Relaxed structures from a DFT study of gaseous C6F12O; name: perfluoro(2-methyl-3-pentanone)

They can include metastable forms and fragments. An ion may have rearranged or come apart. Learned potentials proposed many of the starting structures.

The neutral form of the molecule with SMILES FC(F)(F)C(F)(F)C(=O)C(F)(C(F)(F)F)C(F)(F)F (6 C, 12 F and 1 O atoms, singlet), relaxed in ωB97X-D3(BJ):
19
pbc="F F F"
F 2.796 0.483 -1.786
C 2.6 -0.661 -1.128
F 3.763 -1.063 -0.608
F 2.165 -1.596 -1.976
C 1.575 -0.455 0.025
F 1.449 -1.624 0.687
F 2.072 0.481 0.862
C 0.176 0.001 -0.481
O -0.055 0.173 -1.64
C -0.92 0.23 0.596
F -0.417 0.029 1.851
C -1.396 1.713 0.537
F -2.074 1.972 -0.58
F -2.163 1.998 1.588
F -0.314 2.507 0.575
C -2.068 -0.806 0.405
F -2.989 -0.659 1.358
F -1.547 -2.037 0.501
F -2.652 -0.685 -0.786

The cation of the molecule with SMILES FC(F)(F)C(F)(F)C(=O)C(F)(C(F)(F)F)C(F)(F)F (6 C, 12 F and 1 O atoms, charge +1, doublet), relaxed in ωB97X-D3(BJ):
19
pbc="F F F"
F 2.738 0.517 -1.76
C 2.635 -0.654 -1.151
F 3.8 -1.047 -0.678
F 2.126 -1.562 -1.971
C 1.668 -0.491 0.091
F 1.45 -1.619 0.714
F 2.046 0.467 0.895
C 0.119 -0.003 -0.5
O -0.066 0.126 -1.642
C -0.967 0.232 0.643
F -0.417 0.015 1.84
C -1.385 1.751 0.541
F -1.984 1.981 -0.619
F -2.18 2.04 1.548
F -0.263 2.475 0.612
C -2.109 -0.832 0.405
F -3.027 -0.676 1.337
F -1.55 -2.04 0.499
F -2.633 -0.68 -0.803

The anion of the molecule with SMILES FC(F)(F)C(F)(F)C(=O)C(F)(C(F)(F)F)C(F)(F)F (6 C, 12 F and 1 O atoms, charge -1, doublet), relaxed in ωB97X-D3(BJ):
19
pbc="F F F"
F 2.932 0.376 -1.774
C 2.529 -0.733 -1.145
F 3.644 -1.333 -0.659
F 2 -1.574 -2.044
C 1.547 -0.441 0.025
F 1.436 -1.624 0.737
F 2.285 0.381 0.9
C 0.259 0.121 -0.429
O 0.104 0.622 -1.603
C -0.866 0.265 0.578
F -0.435 0.099 1.888
C -1.483 1.701 0.526
F -2.292 1.887 -0.525
F -2.22 1.947 1.637
F -0.522 2.631 0.495
C -1.97 -0.818 0.386
F -3.037 -0.624 1.201
F -1.479 -2.033 0.678
F -2.432 -0.85 -0.869

The neutral form of the molecule with SMILES O=C([C](C(F)(F)F)C(F)(F)F)C(F)(F)C(F)(F)F (6 C, 11 F and 1 O atoms, doublet), relaxed in ωB97X-D3(BJ):
18
pbc="F F F"
O 0.69 0.217 1.742
C 0.338 -0.069 0.619
C -1.066 0.114 0.211
C -1.879 1.168 0.952
F -2.364 0.676 2.101
F -2.912 1.574 0.198
F -1.133 2.242 1.232
C -1.802 -0.781 -0.771
F -1.96 -0.18 -1.958
F -3.017 -1.091 -0.292
F -1.138 -1.93 -0.961
C 1.387 -0.6 -0.398
F 1.546 -1.932 -0.252
F 0.97 -0.337 -1.659
C 2.779 0.08 -0.219
F 2.63 1.411 -0.22
F 3.567 -0.264 -1.241
F 3.36 -0.299 0.916

The cation of the molecule with SMILES O=C([C](C(F)(F)F)C(F)(F)F)C(F)(F)C(F)(F)F (6 C, 11 F and 1 O atoms, charge +1, singlet), relaxed in ωB97X-D3(BJ):
18
pbc="F F F"
O 0.186 -1.259 2.472
C -0.056 -0.796 1.49
C -0.419 -0.203 0.203
C -0.891 1.302 0.498
F -2.089 1.273 1.063
F -0.926 1.97 -0.632
F -0.03 1.855 1.351
C -1.664 -1.063 -0.359
F -2.293 -0.347 -1.264
F -2.468 -1.329 0.672
F -1.24 -2.201 -0.876
C 0.847 -0.349 -0.767
F 1.257 -1.627 -0.647
F 0.44 -0.105 -2.005
C 2.079 0.547 -0.399
F 1.841 1.824 -0.645
F 3.128 0.136 -1.079
F 2.298 0.373 0.924

The anion of the molecule with SMILES O=C([C](C(F)(F)F)C(F)(F)F)C(F)(F)C(F)(F)F (6 C, 11 F and 1 O atoms, charge -1, singlet), relaxed in ωB97X-D3(BJ):
18
pbc="F F F"
O 0.82 0.619 1.561
C 0.308 0.111 0.553
C -1.061 0.156 0.211
C -1.924 1.059 1.024
F -2.28 0.567 2.252
F -3.106 1.338 0.4
F -1.361 2.266 1.277
C -1.752 -0.685 -0.796
F -2.068 -0.052 -1.973
F -2.949 -1.169 -0.344
F -1.044 -1.782 -1.162
C 1.348 -0.566 -0.395
F 1.44 -1.91 -0.178
F 1.073 -0.371 -1.715
C 2.794 -0.011 -0.196
F 2.836 1.319 -0.336
F 3.594 -0.537 -1.157
F 3.331 -0.353 0.976

The neutral form of the molecule with SMILES O=C([C](F)C(F)(F)F)C(F)(C(F)(F)F)C(F)(F)F (6 C, 11 F and 1 O atoms, doublet), relaxed in ωB97X-D3(BJ):
18
pbc="F F F"
O 0.769 -0.189 1.487
C 0.467 -0.085 0.307
C 1.475 0.271 -0.66
F 1.202 0.49 -1.924
C 2.938 0.451 -0.261
F 3.665 0.748 -1.345
F 3.425 -0.672 0.282
F 3.077 1.445 0.625
C -0.995 -0.321 -0.153
F -1.026 -0.795 -1.439
C -1.667 -1.418 0.73
F -1.918 -0.983 1.964
F -2.819 -1.805 0.173
F -0.861 -2.485 0.795
C -1.77 1.028 -0.14
F -1.693 1.608 1.061
F -3.053 0.859 -0.461
F -1.214 1.853 -1.041

The cation of the molecule with SMILES O=C([C](F)C(F)(F)F)C(F)(C(F)(F)F)C(F)(F)F (6 C, 11 F and 1 O atoms, charge +1, singlet), relaxed in ωB97X-D3(BJ):
18
pbc="F F F"
O 1.447 -1.053 0.615
C 0.684 -0.41 -0.014
C 1.028 0.891 -0.795
F 1.485 0.598 -2.006
C 2.006 1.825 -0.017
F 2.109 2.982 -0.651
F 3.19 1.249 0.092
F 1.478 2.022 1.202
C -0.839 -0.863 -0.211
F -1.016 -1.203 -1.507
C -1.2 -2.09 0.719
F -0.964 -1.755 1.983
F -2.504 -2.336 0.562
F -0.491 -3.131 0.359
C -1.786 0.264 0.094
F -1.776 0.838 1.206
F -2.676 0.609 -0.707
F -0.174 1.563 -0.924

The anion of the molecule with SMILES O=C([C](F)C(F)(F)F)C(F)(C(F)(F)F)C(F)(F)F (6 C, 11 F and 1 O atoms, charge -1, singlet), relaxed in ωB97X-D3(BJ):
18
pbc="F F F"
O 0.958 0.397 1.418
C 0.562 -0.058 0.319
C 1.308 -0.529 -0.746
F 0.737 -0.879 -1.957
C 2.78 -0.6 -0.833
F 3.323 0.311 -1.712
F 3.212 -1.809 -1.319
F 3.403 -0.408 0.339
C -1.001 -0.059 0.156
F -1.494 -1.032 -0.691
C -1.674 -0.355 1.529
F -1.654 0.681 2.372
F -2.978 -0.679 1.342
F -1.106 -1.413 2.121
C -1.476 1.293 -0.435
F -1.004 2.341 0.248
F -2.826 1.392 -0.444
F -1.069 1.407 -1.707

The neutral form of the molecule with SMILES O=C([C](F)C(F)(F)F)C(F)(F)C(F)(F)F (5 C, 9 F and 1 O atoms, doublet), relaxed in ωB97X-D3(BJ):
15
pbc="F F F"
O 0.052 1.051 1.527
C -0.164 0.524 0.446
C 0.785 0.646 -0.63
F 0.603 0.064 -1.792
C 2.076 1.449 -0.486
F 2.852 0.937 0.477
F 2.755 1.42 -1.638
F 1.81 2.725 -0.182
C -1.477 -0.283 0.235
F -1.965 -0.079 -1.013
F -2.386 0.142 1.127
C -1.285 -1.812 0.438
F -0.386 -2.278 -0.442
F -0.835 -2.051 1.673
F -2.437 -2.455 0.259

The cation of the molecule with SMILES O=C([C](F)C(F)(F)F)C(F)(F)C(F)(F)F (5 C, 9 F and 1 O atoms, charge +1, singlet), relaxed in ωB97X-D3(BJ):
15
pbc="F F F"
O -0.574 1.562 1.283
C -0.477 0.771 0.412
C 0.773 0.478 -0.452
F 0.736 1.176 -1.581
C 2.13 0.663 0.293
F 2.082 -0.066 1.414
F 3.115 0.234 -0.481
F 2.295 1.943 0.587
C -1.747 -0.098 -0.001
F -2.199 0.311 -1.187
F -2.676 -0.003 0.945
C -1.421 -1.605 -0.134
F 0.639 -0.872 -0.773
F -1.067 -2.261 0.865
F -1.607 -2.234 -1.19

The anion of the molecule with SMILES O=C([C](F)C(F)(F)F)C(F)(F)C(F)(F)F (5 C, 9 F and 1 O atoms, charge -1, singlet), relaxed in ωB97X-D3(BJ):
15
pbc="F F F"
O -0.166 0.226 -1.608
C -0.172 0.039 -0.368
C -1.239 -0.116 0.5
F -1.019 -0.315 1.855
C -2.679 -0.077 0.199
F -3.347 0.921 0.874
F -3.344 -1.219 0.587
F -2.948 0.098 -1.104
C 1.225 -0.039 0.321
F 1.385 0.918 1.285
F 1.441 -1.249 0.92
C 2.417 0.16 -0.661
F 3.577 0.089 0.043
F 2.474 -0.794 -1.594
F 2.397 1.359 -1.248
